Relaxed crystal structures

TlAuBr3 (Cmc21), relaxed in HSE06+D3:
{"group": "Cmc2_1", "cell": {"a": 5.234, "b": 16.599, "c": 7.279}, "sites": [["Tl", "4a", 0, 0.1122, 0], ["Au", "4a", 0, 0.3761, -0.0181], ["Br", "4a", 0, 0.1121, 0.4714], ["Br", "4a", 0, 0.2846, 0.7204], ["Br", "4a", 0, 0.4619, 0.2532]]}

LiZnCl3 (Cmc21), relaxed in HSE06+D3:
{"group": "Cmc2_1", "cell": {"a": 3.654, "b": 18.995, "c": 6.068}, "sites": [["Li", "4a", 0, 0.1786, 0], ["Zn", "4a", 0, 0.3888, 0.0467], ["Cl", "4a", 0, 0.0556, 0.6928], ["Cl", "4a", 0, 0.2829, 0.228], ["Cl", "4a", 0, 0.3847, 0.6819]]}

LiZnI3 (Cmc21), relaxed in HSE06+D3:
{"group": "Cmc2_1", "cell": {"a": 4.135, "b": 21.68, "c": 6.876}, "sites": [["Li", "4a", 0, 0.1724, 0], ["Zn", "4a", 0, 0.3839, 0.0711], ["I", "4a", 0, 0.056, 0.7191], ["I", "4a", 0, 0.2773, 0.2453], ["I", "4a", 0, 0.391, 0.7011]]}
